Relaxed structures: I4/mmm In(101) on Cmcm Pd3Te2(010)

10 cells of In(101) on 3 of Pd3Te2(010), with [31-3] along [10-1]; the film is strained by +0.7% and −3.5% in the plane and +2.5% along its normal. The learned potential PET-MAD placed the film on the substrate, for up to three pairs of terminations. DFT then relaxed up to 6 Å on each side of the interface, with the rest of the substrate held and the rest of the film rigid, and the same atoms of each slab alone.

The interface (In50Pd36Te24), relaxed in r2SCAN+rVV10:
110
Lattice="3.8749 7.9694 0 -7.7499 7.9694 0 0 0 38.4" pbc="T T F"
Pd -1.93 1.994 7.229
Pd -5.805 9.963 7.229
Pd -1.93 9.963 7.229
Te 0.005 0.026 7.41
Te 0.008 3.961 7.419
Te -3.869 7.995 7.41
Te 0.005 7.995 7.41
Te -3.867 11.93 7.419
Te 0.008 11.93 7.419
Pd -5.806 5.977 7.953
Pd -1.931 5.977 7.953
Pd 1.944 5.977 7.953
Pd -1.94 3.491 9.514
Pd -5.815 8.466 9.509
Pd -1.94 8.466 9.509
Pd 1.935 8.466 9.509
Pd -5.815 11.46 9.514
Pd -1.94 11.46 9.514
Te -5.811 5.978 10.57
Te -1.936 5.978 10.57
Te 1.939 5.978 10.57
Te -0.002 1.991 10.723
Te -3.877 9.96 10.723
Te -0.002 9.96 10.723
Pd -3.875 4.525 11.757
Pd 0 4.525 11.757
Pd -3.875 7.429 11.757
Pd 0 7.429 11.757
Pd -3.875 12.494 11.757
Pd -3.875 15.399 11.757
Pd -0.027 1.964 13.383
Pd 0.018 9.947 13.393
Pd -3.852 9.959 13.37
Te -1.935 3.974 13.84
Te 1.929 7.942 13.836
Te -5.824 7.989 13.824
Te -1.904 7.96 13.823
Te -5.825 11.924 13.803
Te -1.903 11.937 13.79
Pd -0.028 5.95 14.245
Pd -3.818 13.913 14.228
Pd -3.931 5.984 14.272
Pd -3.728 8.516 15.815
Pd 0.051 11.467 15.845
Pd -0.1 0.459 15.881
Pd 0.17 3.339 15.878
Pd 0.025 8.482 15.91
Pd -4.088 11.335 15.878
Te -0.096 5.916 16.905
Te -4.036 13.8 16.864
Te -4.08 6.096 16.951
Te -1.951 10.118 17.026
Te -1.924 2.111 17.153
Te -5.822 9.633 17.197
Pd 1.882 7.46 18.001
Pd 1.817 4.295 18.119
Pd -2.201 4.675 18.177
Pd -2.015 7.655 18.209
Pd -6.218 7.134 18.385
Pd -2.919 12.02 18.704
In -0.306 3.41 19.704
In 0.316 8.636 19.829
In -0.24 0.504 19.945
In -0.228 11.971 19.939
In -4.256 7.662 20.102
In -2.259 9.797 20.154
In 1.692 5.945 20.335
In -4.984 10.911 20.261
In -1.562 6.114 20.401
In -2.838 13.726 20.735
In -1.013 2.551 22.649
In 0.561 8.225 22.903
In -5.711 9.693 22.927
In -4.704 6.66 23.026
In 3.569 7.415 23.028
In -2.449 9.031 23.05
In -0.13 11.468 22.988
In 1.316 4.882 23.086
In -1.684 5.778 23.238
In -3.313 12.085 23.176
In 0.867 3.356 25.781
In -2.233 4.153 25.781
In 0.092 6.544 25.781
In -3.008 7.341 25.781
In -6.108 8.138 25.781
In 2.417 8.935 25.781
In -0.683 9.732 25.781
In -3.783 10.529 25.781
In -1.458 12.919 25.781
In -4.558 13.716 25.781
In 0.366 1.526 28.475
In -0.409 4.713 28.475
In -3.509 5.51 28.475
In 1.916 7.104 28.475
In -1.184 7.901 28.475
In -4.284 8.698 28.475
In 1.141 10.292 28.475
In -1.959 11.089 28.475
In -5.059 11.886 28.475
In -2.734 14.277 28.475
In -0.919 2.912 31.214
In 1.406 5.303 31.214
In -1.694 6.1 31.214
In -4.794 6.896 31.214
In 3.731 7.693 31.214
In 0.631 8.49 31.214
In -2.469 9.287 31.214
In -5.569 10.084 31.214
In -0.144 11.678 31.214
In -3.244 12.475 31.214

The strained slab of I4/mmm In(101) alone (In50), relaxed in r2SCAN+rVV10:
50
Lattice="3.8749 7.9694 0 -7.7499 7.9694 0 0 0 24" pbc="T T F"
In 0.406 1.102 6.539
In -0.368 4.292 6.54
In -3.466 5.09 6.538
In 1.957 6.68 6.538
In -1.141 7.481 6.538
In -4.242 8.276 6.538
In 1.183 9.87 6.539
In -1.916 10.669 6.538
In -5.019 11.461 6.538
In -2.693 13.854 6.538
In -0.946 2.629 9.248
In 1.379 5.02 9.248
In -1.72 5.818 9.247
In -4.821 6.613 9.246
In 0.605 8.208 9.247
In -2.495 9.005 9.246
In -5.596 9.801 9.247
In -0.17 11.396 9.247
In -3.271 12.191 9.246
In -4.046 15.379 9.247
In 0.948 3.228 11.999
In -2.152 4.025 11.999
In 0.172 6.416 11.999
In -2.927 7.213 11.999
In -6.027 8.009 11.999
In 2.497 8.806 11.999
In -0.603 9.603 11.999
In -3.703 10.4 11.999
In -1.378 12.791 11.999
In -4.477 13.588 11.999
In 0.446 1.397 14.693
In -0.329 4.585 14.693
In -3.429 5.382 14.693
In 1.996 6.976 14.693
In -1.104 7.773 14.693
In -4.204 8.57 14.693
In 1.221 10.164 14.693
In -1.879 10.96 14.693
In -4.979 11.757 14.693
In -2.654 14.148 14.693
In -0.838 2.783 17.432
In 1.486 5.174 17.432
In -1.613 5.971 17.432
In -4.713 6.768 17.432
In 0.712 8.362 17.432
In -2.388 9.159 17.432
In -5.488 9.956 17.432
In -0.064 11.55 17.432
In -3.163 12.347 17.432
In -3.938 15.534 17.432

The interface (In50Pd36Te24), relaxed in r2SCAN+rVV10:
110
Lattice="3.8749 7.9694 0 -7.7499 7.9694 0 0 0 38.4" pbc="T T F"
Te -1.947 5.978 6.585
Te 1.928 5.978 6.585
Te -1.947 13.948 6.585
Pd -3.886 4.599 7.936
Pd -0.012 4.599 7.936
Pd -3.885 7.362 7.934
Pd -0.01 7.362 7.934
Pd -3.886 12.569 7.936
Pd -3.885 15.331 7.934
Pd -0.014 1.99 9.447
Pd -3.889 9.96 9.447
Pd -0.014 9.959 9.447
Te -1.95 3.894 9.685
Te -5.825 8.055 9.688
Te -1.951 8.055 9.688
Te 1.924 8.055 9.688
Te -5.825 11.863 9.685
Te -1.95 11.863 9.685
Pd -3.887 5.978 10.34
Pd -0.012 5.978 10.34
Pd -3.887 13.948 10.34
Pd 0.001 0.536 11.932
Pd 0 3.45 11.932
Pd -3.874 8.505 11.932
Pd 0.001 8.505 11.932
Pd -3.875 11.419 11.932
Pd 0 11.419 11.932
Te -3.875 5.977 12.913
Te 0 5.977 12.913
Te -3.875 13.946 12.913
Te -1.937 1.992 13.136
Te -5.812 9.962 13.136
Te -1.937 9.962 13.136
Pd -1.947 4.52 14.078
Pd -5.814 7.426 14.091
Pd -1.935 7.409 14.093
Pd -1.943 12.508 14.111
Pd 1.966 4.576 14.171
Pd 1.922 7.433 14.199
Pd -5.846 9.86 15.794
Pd -2.044 10.034 15.832
Pd 1.861 9.997 15.751
Te 0.073 3.852 16.049
Te -3.912 7.998 16.137
Te 3.728 7.945 16.244
Te -0.039 11.934 16.168
Te -0.124 8.033 16.268
Te -4.008 11.997 16.274
Pd -1.962 5.941 16.57
Pd -1.99 13.96 16.59
Pd 1.696 5.989 16.769
Pd 1.926 8.583 18.172
Pd -2.216 8.45 18.347
Pd -5.958 11.361 18.255
Pd -2.435 3.484 18.547
Pd -1.496 11.498 18.451
Pd -5.145 8.271 18.587
In -0.424 5.438 18.702
In -3.583 5.947 18.81
In -2.674 13.926 19.163
In 2.333 6.223 19.442
Te -0.181 2.057 19.542
Te -3.744 10.424 19.554
Te -0.112 9.378 19.762
In -2.933 7.764 21.076
In -2.02 4.21 21.219
In -6.104 8.141 21.215
In -1.263 12.129 21.157
In -5.891 11.742 21.276
In 0.159 6.705 21.448
In -4.065 15.388 23.505
In -3.221 12.305 23.57
In -0.732 2.717 23.675
In -2.349 9.198 23.733
In -4.754 6.748 23.794
In -5.457 9.899 23.799
In 1.466 5.249 23.948
In -1.667 6.021 23.897
In 0.741 8.512 23.869
In -0.002 11.594 23.86
In 0.966 3.681 26.55
In -2.134 4.478 26.55
In 0.191 6.869 26.55
In -2.909 7.666 26.55
In -6.009 8.463 26.55
In 2.516 9.26 26.55
In -0.584 10.057 26.55
In -3.683 10.854 26.55
In -1.359 13.245 26.55
In -4.458 14.041 26.55
In 0.465 1.851 29.244
In -0.31 5.038 29.244
In -3.41 5.835 29.244
In 2.015 7.429 29.244
In -1.085 8.226 29.244
In -4.185 9.023 29.244
In 1.24 10.617 29.244
In -1.86 11.414 29.244
In -4.96 12.211 29.244
In -2.635 14.602 29.244
In -0.045 0.049 31.983
In -0.82 3.237 31.983
In -3.92 4.034 31.983
In 1.505 5.627 31.983
In -1.594 6.425 31.983
In -4.694 7.221 31.983
In 0.73 8.815 31.983
In -2.369 9.612 31.983
In -5.47 10.409 31.983
In -3.144 12.8 31.983

The interface (In50Pd36Te24), relaxed in r2SCAN+rVV10:
110
Lattice="3.8749 7.9694 0 -7.7499 7.9694 0 0 0 38.4" pbc="T T F"
Pd -1.931 3.433 7.221
Pd -5.806 8.522 7.216
Pd -1.931 8.522 7.216
Pd 1.943 8.522 7.216
Pd -5.805 11.402 7.221
Pd -1.931 11.402 7.221
Te -5.815 5.979 7.727
Te -1.94 5.979 7.727
Te 1.935 5.978 7.727
Te 0.008 1.993 8.073
Te -3.867 9.962 8.073
Te 0.008 9.962 8.073
Pd -3.873 4.565 9.131
Pd 0.002 4.565 9.131
Pd -3.878 7.39 9.128
Pd -0.003 7.39 9.128
Pd -3.873 12.534 9.131
Pd -3.878 15.359 9.128
Pd 0.008 1.993 10.727
Pd -3.867 9.963 10.727
Pd 0.008 9.963 10.727
Te -1.929 4.002 11.141
Te 1.946 4.002 11.141
Te -5.806 7.952 11.139
Te -1.931 7.952 11.139
Te 1.944 7.952 11.139
Te -1.929 11.971 11.141
Pd -3.868 5.978 11.601
Pd 0.007 5.978 11.601
Pd -3.868 13.948 11.601
Pd 0.044 0.545 13.23
Pd -0.035 3.438 13.203
Pd -3.909 8.514 13.234
Pd 0.016 8.499 13.214
Pd -3.834 11.412 13.222
Pd -0.015 11.403 13.227
Te -3.877 5.972 14.238
Te 0.024 5.956 14.26
Te -3.867 13.942 14.251
Te -1.933 9.919 14.39
Te -5.806 10.05 14.403
Te 1.944 9.953 14.381
Pd -5.823 7.521 15.376
Pd -1.923 12.429 15.407
Pd -1.933 4.508 15.495
Pd -1.938 7.409 15.499
Pd 1.947 7.427 15.51
Pd 1.99 4.558 15.615
Pd -1.873 2.003 17.108
Pd -5.791 9.961 17.137
Pd -1.892 10.022 17.123
Te -3.869 8.013 17.422
Te 0.01 8.056 17.391
Te -3.854 15.914 17.438
Te -3.818 4.045 17.474
Te 0.023 3.957 17.496
Te -3.809 11.96 17.59
Pd -5.765 5.99 17.75
Pd -1.829 6.03 18.1
Pd 1.896 5.962 18.185
In -5.909 8.928 19.901
In 2.264 9.536 19.894
In -0.854 10.136 19.872
In 0.105 6.932 20.24
In 1.191 4.013 20.299
In -2.925 7.744 20.291
In -2.245 4.564 20.357
In -5.341 5.603 20.385
In -4.407 14.557 20.412
In -3.621 11.154 20.561
In 0.337 2.37 22.881
In -1.188 8.751 22.912
In -2.728 3.146 23.027
In -0.364 5.555 23.008
In -3.482 6.34 23.026
In -6.565 7.251 23.024
In 1.907 8.018 22.956
In -4.32 9.517 23.071
In -1.886 11.979 23.098
In -5.005 12.813 23.125
In -0.096 0.989 25.825
In -0.871 4.177 25.825
In -3.971 4.974 25.825
In 1.454 6.568 25.825
In -1.646 7.365 25.825
In -4.746 8.162 25.825
In 0.679 9.755 25.825
In -2.421 10.552 25.825
In -5.521 11.349 25.825
In -3.196 13.74 25.825
In -1.372 2.346 28.518
In 0.953 4.737 28.518
In -2.147 5.534 28.518
In -5.247 6.331 28.518
In 3.278 7.128 28.518
In 0.178 7.925 28.518
In -2.922 8.722 28.518
In -6.022 9.519 28.518
In -0.597 11.112 28.518
In -3.697 11.909 28.518
In 0.443 2.935 31.257
In -2.657 3.732 31.257
In -0.332 6.123 31.257
In -3.432 6.92 31.257
In -6.532 7.717 31.257
In 1.993 8.514 31.257
In -1.107 9.311 31.257
In -4.207 10.108 31.257
In -1.882 12.499 31.257
In -4.982 13.296 31.257
